Relaxed structures: amorphous SiO2/HfO2 with an oxide layer of 75% Cs and 25% Ac

Each slab has the added oxide between SiO2 below and HfO2 above. Learned potentials melted, quenched and relaxed it. DFT then relaxed only its middle, for up to 12 steps.

A slab (Ac2Cs6Hf24O102Si24), relaxed in r2SCAN:
158
Lattice="10.5 0 0 0 10.5 0 0 0 30" pbc="T T F"
O 8.124 0.929 5.06
O 7.974 6.078 5.204
O 0.269 1.223 5.332
O 9.106 3.44 5.261
O 7.489 8.835 5.277
O 5.513 0.102 5.373
Si 9.298 1.867 5.698
Si 7.098 10.354 5.722
O 2.879 0.58 5.872
O 4.642 2.486 5.965
Si 8.251 4.642 5.983
O 5.643 7.14 5.997
Si 7.268 7.373 5.958
O 1.047 9.253 6.137
O 6.774 4.021 6.183
O 4.247 4.987 6.22
Si 1.318 0.357 6.253
Si 4.408 0.924 6.257
O 2.831 7.26 6.316
Si 4.265 6.544 6.64
Si 5.257 3.793 6.651
Si 1.547 7.996 7.043
O 7.22 0.104 7.334
O 9.171 1.807 7.319
O 0.276 7.023 7.326
O 9.016 5.047 7.372
O 8.074 7.434 7.391
O 4.71 0.629 7.847
O 1.049 0.831 7.79
Si 9.333 6.546 7.946
O 5.75 8.758 8.15
O 5.366 3.629 8.264
O 4.401 6.579 8.262
Si 6.03 10.327 8.388
Si 10.263 1.562 8.471
O 2.059 8.61 8.451
O 2.837 3.448 8.824
O 0.223 2.997 9.03
Si 5.105 7.697 9.165
Si 4.325 3.606 9.512
O 9.58 0.642 9.618
O 9.358 6.561 9.568
O 6.343 0.072 9.932
Si 1.575 3.324 9.862
Cs 7.979 3.796 9.955
Si 2.486 8.718 9.996
O 6.248 7.031 10.076
O 4.09 8.503 10.121
O 4.888 2.472 10.498
O 1.304 4.772 10.503
O 4.293 4.95 10.455
O 1.871 7.4 10.669
O 2.079 10.091 10.67
O 1.831 2.191 10.944
O 9.646 8.782 10.898
Si 9.394 7.199 11.098
Si 9.496 10.402 11.085
Si 1.516 6.054 11.447
Si 6.497 10.382 11.554
Si 6.442 7.26 11.671
O 8.071 0.168 11.794
Si 1.742 0.776 11.806
O 8.004 6.881 11.883
O 0.116 0.531 12.026
O 0.018 6.415 11.988
O 6.199 8.833 12.027
Si 5.493 2.545 12.063
Si 4.244 5.122 12.088
O 6.921 3.133 12.263
O 5.542 0.895 12.369
O 5.381 6.281 12.447
O 2.751 5.726 12.47
O 4.431 3.661 12.758
O 2.55 0.76 13.114
Cs 3.551 8.72 13.887
Cs 8.859 3.569 14.711
O 9.623 5.906 15.78
Cs 1.93 1.161 16.154
O 3.125 7.413 16.18
Cs 5.638 5.849 16.307
Ac 1.714 5.425 16.529
Cs 7.367 0.332 16.671
O 0.132 3.171 16.919
O 3.346 3.597 16.901
O 0.029 8.213 17.378
Hf 9.206 6.732 17.466
O 7.441 7.752 17.523
Ac 3.257 8.433 18.368
O 0.234 5.59 18.453
O 2.969 5.82 18.615
O 5.366 2.192 18.675
O 8.477 2.22 18.741
Hf 10.204 3.508 18.753
Hf 3.672 3.613 18.809
O 8.338 4.85 18.756
O 5.5 9.963 18.787
O 1.522 10.339 18.84
O 5.438 4.731 18.919
O 8.665 9.986 19.007
O 1.678 3.668 19.297
O 5.13 7.485 19.343
Hf 0.023 8.948 19.26
Hf 6.89 3.287 19.351
Hf 6.957 8.548 19.393
O 9.094 7.5 19.61
O 1.431 7.635 19.958
O 3.423 1.966 20.18
Hf 1.648 5.645 20.203
Hf 5.148 0.705 20.346
O 10.467 1.954 20.274
Hf 1.758 0.905 20.539
Hf 8.698 0.864 20.471
Hf 5.275 5.944 20.524
Hf 8.587 5.868 20.579
O 6.893 1.912 20.785
O 6.975 7.098 20.847
O 10.331 4.831 20.945
O 3.449 10.04 20.934
O 6.931 4.599 20.994
O 3.496 4.896 20.951
O 6.931 9.911 20.982
O 10.417 10.021 21.021
O 1.68 0.642 22.629
O 5.18 0.649 22.626
O 8.68 0.649 22.628
O 1.684 5.891 22.633
O 5.18 5.9 22.631
O 8.679 5.901 22.633
O 1.682 3.366 22.824
O 5.181 3.374 22.827
O 8.684 3.375 22.821
O 1.68 8.616 22.814
O 5.181 8.622 22.828
O 8.68 8.622 22.826
Hf 3.431 4.487 23.116
Hf 6.932 4.491 23.112
Hf 10.434 4.489 23.115
Hf 3.429 9.736 23.108
Hf 6.93 9.739 23.113
Hf 10.431 9.738 23.109
Hf 1.68 1.898 24.214
Hf 5.179 1.901 24.212
Hf 8.681 1.905 24.21
Hf 1.681 7.153 24.213
Hf 5.18 7.151 24.217
Hf 8.68 7.154 24.218
O 3.429 0.606 24.58
O 6.928 0.611 24.583
O 10.429 0.608 24.581
O 3.428 3.048 24.644
O 6.933 3.051 24.636
O 10.431 3.05 24.641
O 3.433 5.858 24.587
O 6.929 5.86 24.585
O 10.431 5.86 24.586
O 3.425 8.3 24.639
O 6.931 8.302 24.645
O 10.434 8.303 24.637

A slab (Ac2Cs6Hf24O102Si24), relaxed in r2SCAN:
158
Lattice="10.5 0 0 0 10.5 0 0 0 30" pbc="T T F"
O 4.651 5.591 5.035
O 7.371 4.934 5.063
O 6.246 7.569 5.25
O 1.428 1.684 5.311
O 9.384 2.866 5.305
O 2.756 3.813 5.271
O 9.777 0.232 5.575
Si 6.162 5.963 5.553
O 4.251 1.66 5.737
Si 10.389 1.69 5.879
O 6.855 2.518 5.915
Si 8.045 3.649 5.892
Si 3.29 5.213 5.854
O 2.093 6.323 5.866
O 6.211 10.37 5.876
Si 2.782 2.344 5.959
O 8.3 8.687 6.023
O 0.492 8.458 6.213
Si 6.706 8.83 6.196
Si 5.757 1.38 6.351
Si 9.676 9.382 6.459
Si 1.117 7.121 6.905
O 6.214 5.723 7.158
O 8.59 4.231 7.332
O 3.717 4.89 7.384
O 10.267 6.33 7.391
O 10.495 1.789 7.511
O 2.528 2.356 7.578
O 6.161 8.542 7.693
O 5.701 1.542 7.963
O 9.468 9.701 8.029
O 0.676 4.146 8.195
Si 9.78 4.975 8.157
Si 5.046 5.304 8.19
O 2.06 7.514 8.176
Si 1.121 2.605 8.352
O 4.686 6.677 8.968
O 5.6 4.037 9.072
Si 5.351 8.192 9.066
O 4.331 9.463 9.233
Si 5.686 2.397 9.343
Si 9.683 9.46 9.566
O 9.35 5.354 9.673
Si 1.667 7.523 9.764
O 0.403 8.477 9.84
O 1.137 2.4 9.941
O 2.035 0.078 10.065
O 9.939 0.427 10.16
O 6.986 1.861 10.216
O 4.396 2.12 10.277
O 1.3 6.075 10.387
O 8.52 8.74 10.401
O 6.019 8.001 10.516
Si 3.328 9.723 10.491
Si 0.857 1.003 10.673
O 2.785 8.189 10.757
Si 10.323 5.568 11.008
O 3.947 0.047 11.741
Si 7.036 1.131 11.703
O 6.68 10.082 11.826
Si 4.276 1.688 11.873
Cs 3.925 5.532 11.925
O 9.795 6.886 11.859
Si 8.891 8.205 11.903
O 10.349 4.364 11.99
Si 6.14 8.546 12.064
O 0.66 1.023 12.273
O 8.472 1.359 12.43
O 5.815 1.883 12.487
O 7.511 7.79 12.641
O 3.275 2.506 12.732
O 9.614 9.409 12.729
Si 9.768 0.518 13.037
O 4.961 8.221 13.032
Cs 7.847 4.295 13.38
Cs 1.27 3.515 14.243
O 10.018 0.809 14.562
Cs 2.633 10.319 14.725
Cs 6.66 9.126 15.629
O 7.236 1.364 16.259
O 1.618 2.329 16.863
Ac 9.688 1.027 16.968
O 4.568 0.824 17.508
Cs 0.848 6.577 17.518
O 1.096 9.745 17.516
O 4.761 3.506 17.645
O 8.584 9.497 17.717
Hf 6.352 2.038 17.779
Hf 3.147 2.151 17.975
O 8.091 3.12 18.137
O 3.346 6.04 19.195
O 6.761 0.603 19.311
O 2.541 0.754 19.404
O 9.54 5.511 19.447
O 6.447 5.641 19.422
O 6.551 8.327 19.399
Ac 4.55 9.579 19.412
Hf 1.018 9.747 19.417
O 9.884 0.592 19.483
Hf 4.662 4.601 19.47
Hf 8.245 9.425 19.623
Hf 7.985 4.322 19.731
O 3.284 3.138 19.82
O 10.123 8.331 19.844
O 6.057 3.1 19.983
O 2.41 8.446 20.023
Hf 9.76 6.703 21.039
Hf 3.006 6.812 21.036
Hf 6.436 7.001 21.033
Hf 6.584 1.567 21.118
O 8.337 2.821 21.073
Hf 9.945 1.645 21.188
Hf 2.614 1.78 21.167
O 0.964 2.859 21.16
O 4.697 7.995 21.294
O 8.147 8.018 21.291
O 4.656 0.734 21.397
O 8.153 0.257 21.546
O 4.604 5.377 21.478
O 1.152 6.03 21.512
O 1.14 0.27 21.555
O 8.056 5.495 21.584
O 2.888 1.468 23.222
O 6.383 1.466 23.216
O 9.892 1.47 23.214
O 2.889 6.717 23.218
O 6.386 6.718 23.218
O 9.89 6.72 23.215
O 2.887 4.195 23.412
O 6.384 4.196 23.407
O 9.886 4.198 23.408
O 2.889 9.443 23.41
O 6.385 9.446 23.414
O 9.889 9.45 23.41
Hf 1.14 0.066 23.703
Hf 4.636 0.064 23.707
Hf 8.137 0.063 23.701
Hf 1.136 5.314 23.701
Hf 4.635 5.315 23.703
Hf 8.135 5.315 23.701
Hf 2.886 2.73 24.803
Hf 6.385 2.729 24.797
Hf 9.886 2.728 24.796
Hf 2.887 7.979 24.801
Hf 6.386 7.978 24.802
Hf 9.888 7.981 24.798
O 1.137 1.44 25.173
O 4.638 1.441 25.176
O 8.137 1.439 25.167
O 1.134 3.881 25.227
O 4.636 3.882 25.229
O 8.133 3.879 25.223
O 1.137 6.691 25.17
O 4.636 6.69 25.173
O 8.138 6.69 25.17
O 1.137 9.133 25.227
O 4.635 9.131 25.234
O 8.137 9.131 25.227

A slab (Ac2Cs6Hf24O102Si24), relaxed in r2SCAN:
158
Lattice="10.5 0 0 0 10.5 0 0 0 31" pbc="T T F"
O 0.847 8.879 5.415
O 0.932 1.259 5.631
O 0.265 6.257 5.742
O 2.784 7.264 5.758
Si 1.23 7.497 6.186
O 1.045 3.868 6.336
Si 0.783 10.255 6.266
O 8.918 4.305 6.404
O 5.348 8.243 6.368
O 4.71 5.647 6.495
Si 10.377 4.962 6.649
Si 4.135 7.156 6.614
Si 1.398 2.364 6.76
O 9.794 10.191 6.863
O 8.168 1.87 6.986
O 2.973 2.084 7.062
O 4.761 0.127 7.152
O 6.418 3.913 7.183
O 2.071 10.156 7.285
Si 7.937 3.423 7.359
Si 5.804 9.42 7.436
O 7.31 9.97 7.367
Si 8.584 0.428 7.61
Si 3.33 0.616 7.691
Si 5.347 4.935 7.811
O 1.03 7.616 7.815
O 0.608 2.029 8.141
O 10.328 5.417 8.211
O 3.703 7.353 8.173
O 4.253 4.157 8.72
O 5.888 6.121 8.833
O 8.192 3.64 8.933
O 5.713 8.797 8.94
Si 0.256 6.779 8.98
O 9.165 0.664 9.132
Si 4.938 7.411 9.23
O 3.46 0.611 9.299
Si 10.473 1.536 9.539
O 1.553 6.792 9.985
O 9.532 7.108 10.001
O 1.032 0.625 10.327
O 2.591 2.742 10.255
Si 3.725 3.897 10.276
Si 2.564 1.154 10.528
O 9.997 2.704 10.533
Si 8.557 3.457 10.488
O 4.583 7.351 10.749
O 5.01 3.477 11.137
O 2.912 5.015 11.129
O 7.442 2.511 11.164
O 8.716 4.86 11.239
Cs 7.604 9.816 11.298
Si 1.923 6.262 11.469
Si 9.368 6.325 11.477
O 2.97 0.763 12.005
Si 6.073 2.662 12.079
O 0.395 6.081 12.097
O 5.504 1.141 12.242
O 8.326 7.168 12.322
Si 4.42 7.677 12.335
O 2.846 7.139 12.523
O 4.476 9.26 12.535
Si 4.259 0.327 12.966
O 5.645 6.973 13.109
O 6.416 3.351 13.435
Si 7.251 7.409 13.636
O 7.24 8.943 13.953
Cs 0.841 0.301 14.506
O 3.971 0.592 14.465
Cs 3.428 4.188 14.59
O 7.729 6.358 14.724
Ac 7.955 4.082 15.146
O 0.106 3.128 15.36
O 5.912 4.263 16.297
Cs 5.638 9.148 16.34
Si 0.078 2.723 16.921
O 8.926 2.832 17.238
O 0.593 1.232 17.306
O 1.367 6.465 17.451
O 3.365 4.673 17.594
Cs 3.687 1.728 17.666
O 0.866 3.784 17.962
Hf 5.292 4.967 18.005
Cs 9.166 6.983 18.131
Si 1.879 5.164 18.157
O 5.921 6.782 18.319
O 6.793 0.461 18.616
Hf 7.841 2.075 18.794
O 6.522 3.618 18.908
Ac 0.811 0.025 19.596
O 1.979 5.097 19.811
O 9.634 1.96 19.996
O 9.684 9.022 20.019
O 1.966 2.043 20.114
O 9.686 4.875 20.125
O 4.661 5.229 20.173
O 4.58 8.937 20.19
O 4.699 1.779 20.396
Hf 5.774 7.171 20.357
Hf 0.714 3.591 20.485
Hf 6.048 0.05 20.68
O 7.121 1.949 20.658
O 7.111 8.569 20.705
O 7.08 5.694 20.935
Hf 6.096 3.747 20.996
O 2.336 10.436 21.563
Hf 3.268 1.822 21.749
Hf 3.242 5.415 21.72
O 2.305 7.173 21.699
Hf 8.822 5.255 21.84
Hf 8.857 8.957 21.775
Hf 8.716 1.795 21.947
Hf 3.417 8.804 21.905
O 2.189 3.715 21.971
O 7.534 0.078 22.061
O 4.826 7.055 22.222
O 4.802 0.044 22.334
O 10.04 0.158 22.28
O 10.114 3.494 22.282
O 4.673 3.622 22.343
O 7.593 3.614 22.3
O 9.591 7.09 22.285
O 3.608 1.844 23.969
O 8.855 1.842 23.965
O 3.603 5.335 23.971
O 8.853 5.335 23.973
O 3.607 8.834 23.972
O 8.855 8.832 23.971
O 0.881 1.838 24.166
O 6.132 1.837 24.161
O 0.878 5.337 24.174
O 6.13 5.336 24.168
O 0.881 8.835 24.169
O 6.131 8.835 24.166
Hf 5.019 0.087 24.454
Hf 10.269 0.087 24.452
Hf 5.015 3.586 24.453
Hf 10.266 3.586 24.458
Hf 5.016 7.084 24.455
Hf 10.266 7.086 24.461
Hf 7.603 1.837 25.549
Hf 2.353 1.837 25.553
Hf 2.352 5.335 25.558
Hf 7.601 5.335 25.556
Hf 2.352 8.835 25.556
Hf 7.601 8.835 25.553
O 3.646 0.088 25.924
O 8.895 0.089 25.919
O 3.644 3.586 25.927
O 8.895 3.585 25.929
O 3.643 7.085 25.926
O 8.893 7.086 25.931
O 1.206 0.087 25.979
O 6.456 0.088 25.979
O 1.203 3.585 25.985
O 6.453 3.585 25.979
O 1.203 7.088 25.988
O 6.453 7.087 25.981
